Relaxed point defects in PbS2 (I4/mcm)

Each is one defect in a periodic cell, named by the atoms that it adds and removes. Nearby atoms may have rearranged, and its site needn't be the most stable one. Unless it was free, the lattice is the bulk crystal's, which may come from another functional.

One interstitial Pd atom (Pb16PdS32, charge +2), loosely relaxed in r2SCAN:
49
Lattice="6.1527 6.1527 -7.552 6.1527 6.1527 7.552 6.1527 -6.1527 -7.552" pbc="T T T"
Pb 12.251 0.004 -13.261
S 9.871 0.746 -11.418
S 13.109 2.31 -11.284
Pb 9.033 -2.966 -9.396
Pb 15.275 3.108 -9.438
Pb 8.872 2.439 -9.317
S 12.466 3.815 -7.97
S 11.492 2.011 -7.658
S 16.153 5.44 -7.558
S 6.731 -2.305 -7.548
S 6.879 3.837 -7.542
S 9.952 5.584 -7.461
S 9.999 -0.732 -7.386
S 8.365 0.522 -7.336
Pb 9.312 3.1 -5.698
Pb 12.313 6.232 -5.658
Pb 6.053 0.007 -5.643
Pb 12.161 -0.019 -5.615
S 6.989 2.575 -4.016
S 5.354 3.825 -3.96
S 5.415 -2.485 -3.888
S 14.654 5.348 -3.893
S 13.048 8.594 -3.891
S 8.477 -0.736 -3.808
S 9.885 0.781 -3.806
S 8.628 5.402 -3.803
S 3.863 1.085 -3.695
S 13.09 2.374 -3.691
S 11.517 3.722 -3.707
S 9.972 6.972 -3.739
S 2.896 -0.721 -3.383
Pb 6.484 0.668 -2.028
Pb 6.324 6.058 -1.953
Pd 4.606 -1.526 -1.9
Pb 9.351 3.177 -1.878
Pb 12.167 6.077 -1.924
S 2.251 0.781 -0.064
S 11.54 2.276 -0.061
S 9.995 5.524 -0.091
S 8.425 6.875 -0.112
S 11.628 8.467 0.002
S 8.464 0.66 0.095
S 5.488 2.355 0.075
S 6.861 3.903 0.103
Pb 9.344 9.269 1.817
Pb 9.198 3.019 1.865
Pb 3.096 3.085 1.91
S 5.359 3.813 3.764
Pb 6.248 6.131 5.645

One interstitial Pd atom (Pb16PdS32, charge +4), loosely relaxed in r2SCAN:
49
Lattice="6.1527 6.1527 -7.552 6.1527 6.1527 7.552 6.1527 -6.1527 -7.552" pbc="T T T"
Pb 12.244 0.051 -13.197
S 13.126 2.363 -11.403
S 9.946 0.758 -11.315
Pb 9.055 -2.986 -9.422
Pb 8.936 2.754 -9.392
S 12.557 3.814 -7.949
S 9.892 -0.749 -7.575
S 11.407 2.166 -7.576
S 6.886 3.811 -7.631
S 6.852 -2.342 -7.524
S 8.383 0.65 -7.502
S 9.942 5.508 -7.495
S 16.117 5.33 -7.437
Pb 6.07 -0.031 -5.713
Pb 12.301 0.069 -5.653
Pb 9.229 3.025 -5.674
Pb 12.241 6.136 -5.666
S 6.772 2.432 -4.024
S 5.534 -2.342 -3.928
S 9.978 0.798 -3.805
S 13.052 2.32 -3.77
S 5.293 3.816 -3.818
S 11.597 3.792 -3.796
S 8.492 5.361 -3.801
S 14.642 5.441 -3.782
S 9.932 6.843 -3.803
S 12.937 8.445 -3.805
S 8.497 -0.609 -3.722
S 3.823 0.293 -3.453
Pd 4.937 -1.203 -1.938
Pb 6.861 0.746 -1.9
Pb 9.466 3.282 -1.883
Pb 6.201 6.119 -1.884
Pb 12.256 6.144 -1.921
Pb 9.248 9.14 -1.942
S 2.287 0.744 0.006
S 5.467 2.375 -0.002
S 11.537 2.365 0.011
S 6.914 3.832 0.023
S 9.929 5.492 -0.026
S 8.439 6.926 -0.048
S 11.558 8.535 -0.045
S 8.587 0.672 0.229
Pb 3.151 3.052 1.827
Pb 9.152 3.093 1.927
Pb 9.351 9.332 1.891
S 5.35 3.771 3.791
S 8.301 5.328 3.756
Pb 6.18 6.121 5.665

One interstitial Pd atom (Pb16PdS32), loosely relaxed in r2SCAN:
49
Lattice="6.1527 6.1527 -7.552 6.1527 6.1527 7.552 6.1527 -6.1527 -7.552" pbc="T T T"
Pb 12.289 -0.003 -13.226
S 9.971 0.709 -11.353
S 13.063 2.335 -11.341
Pb 9.144 -3.07 -9.46
Pb 9.001 2.687 -9.368
Pb 15.341 3.059 -9.443
S 6.904 3.784 -7.567
S 9.891 5.49 -7.576
S 6.843 -2.307 -7.533
S 9.991 -0.777 -7.521
S 11.588 2.336 -7.518
S 13.032 3.816 -7.472
S 16.183 5.397 -7.525
S 8.478 0.615 -7.382
Pb 12.24 0.038 -5.665
Pb 9.27 3.079 -5.667
Pb 15.391 3.105 -5.698
Pb 12.209 6.159 -5.684
Pb 6.109 0.009 -5.645
S 5.428 -2.339 -3.989
S 8.53 -0.755 -3.88
S 9.95 0.75 -3.784
S 3.691 0.854 -3.826
S 6.911 2.389 -3.836
S 13.001 2.395 -3.764
S 5.417 3.814 -3.779
S 8.5 5.42 -3.755
S 14.641 5.416 -3.815
S 12.986 8.48 -3.823
S 11.52 3.838 -3.742
S 9.96 6.884 -3.729
Pd 4.274 -1.159 -2.291
Pb 9.205 3.149 -1.857
Pb 6.217 6.136 -1.893
Pb 12.27 6.117 -1.885
Pb 6.616 0.18 -1.838
S 5.459 2.299 -0.063
S 2.256 0.798 0.011
S 11.537 2.379 0.001
S 6.881 3.805 0
S 9.952 5.443 -0.047
S 8.475 6.889 -0.036
S 11.575 8.488 -0.035
S 8.618 0.737 0.193
Pb 3.129 3.067 1.874
Pb 9.293 3.064 1.916
S 8.386 5.51 3.69
S 5.384 3.801 3.781
Pb 6.21 6.166 5.647

One interstitial Pd atom (Pb16PdS32, charge +1, atomic moments summing to 0.8 μB), relaxed in r2SCAN:
49
Lattice="6.1527 6.1527 -7.552 6.1527 6.1527 7.552 6.1527 -6.1527 -7.552" pbc="T T T"
Pb 12.252 0.012 -13.27
S 9.879 0.743 -11.404
S 13.116 2.297 -11.34
Pb 9.064 -2.992 -9.406
Pb 15.216 3.146 -9.411
Pb 8.931 2.509 -9.322
S 12.68 3.825 -7.82
S 6.761 -2.298 -7.563
S 11.565 2.088 -7.59
S 16.144 5.43 -7.58
S 6.88 3.823 -7.548
S 10.011 -0.735 -7.419
S 9.939 5.58 -7.434
S 8.399 0.552 -7.342
Pb 9.304 3.125 -5.714
Pb 12.29 6.182 -5.695
Pb 6.058 -0.029 -5.639
Pb 12.229 0.001 -5.621
S 6.96 2.546 -4.008
S 5.421 -2.484 -3.915
S 5.346 3.831 -3.93
S 14.649 5.353 -3.857
S 13.038 8.581 -3.872
S 8.48 -0.725 -3.801
S 9.905 0.778 -3.797
S 3.794 1.009 -3.76
S 8.599 5.393 -3.785
S 13.077 2.387 -3.713
S 11.519 3.75 -3.717
S 9.969 6.944 -3.738
Pb 6.431 0.586 -2.022
Pd 4.605 -1.528 -1.9
Pb 9.351 3.134 -1.87
Pb 6.293 6.09 -1.937
Pb 12.165 6.114 -1.921
S 11.544 2.304 -0.058
S 9.993 5.501 -0.082
S 8.435 6.863 -0.085
S 2.245 0.799 -0.009
S 11.607 8.472 0
S 8.473 0.669 0.075
S 5.478 2.354 0.055
S 6.862 3.895 0.062
Pb 9.279 9.252 1.818
Pb 3.104 3.086 1.916
Pb 9.222 3.067 1.893
S 5.367 3.821 3.783
S 8.832 5.425 4.024
Pb 6.293 6.107 5.619

One interstitial Pd atom (Pb16PdS32, charge +3, atomic moments summing to 0.7 μB), loosely relaxed in r2SCAN:
49
Lattice="6.1527 6.1527 -7.552 6.1527 6.1527 7.552 6.1527 -6.1527 -7.552" pbc="T T T"
Pb 12.26 0.026 -13.22
S 9.945 0.743 -11.307
S 13.098 2.332 -11.339
Pb 9.06 -2.994 -9.417
Pb 8.924 2.773 -9.403
S 12.553 3.829 -7.938
S 6.841 -2.336 -7.551
S 9.897 -0.749 -7.574
S 11.421 2.152 -7.62
S 6.882 3.807 -7.595
S 8.386 0.655 -7.498
S 9.925 5.518 -7.496
S 16.109 5.315 -7.432
Pb 6.082 -0.02 -5.704
Pb 12.287 0.048 -5.66
Pb 9.258 3.028 -5.679
Pb 12.221 6.163 -5.675
S 6.805 2.448 -4.075
S 5.528 -2.343 -3.889
S 5.31 3.824 -3.861
S 8.501 -0.654 -3.813
S 9.974 0.784 -3.832
S 11.597 3.787 -3.767
S 8.507 5.374 -3.797
S 14.64 5.424 -3.795
S 9.946 6.859 -3.782
S 12.948 8.432 -3.824
S 13.042 2.305 -3.74
S 3.813 0.302 -3.422
Pd 4.939 -1.187 -1.917
Pb 6.894 0.75 -1.915
Pb 9.437 3.291 -1.88
Pb 6.202 6.129 -1.896
Pb 12.264 6.126 -1.918
Pb 9.239 9.155 -1.932
S 8.438 6.93 -0.067
S 2.274 0.767 -0.017
S 5.451 2.377 0.029
S 11.527 2.365 -0.009
S 9.923 5.489 -0.043
S 11.548 8.53 -0.025
S 6.918 3.828 0.052
S 8.589 0.673 0.264
Pb 3.138 3.096 1.85
Pb 9.18 3.084 1.927
Pb 9.35 9.334 1.885
S 5.363 3.765 3.784
S 8.295 5.325 3.777
Pb 6.175 6.126 5.665
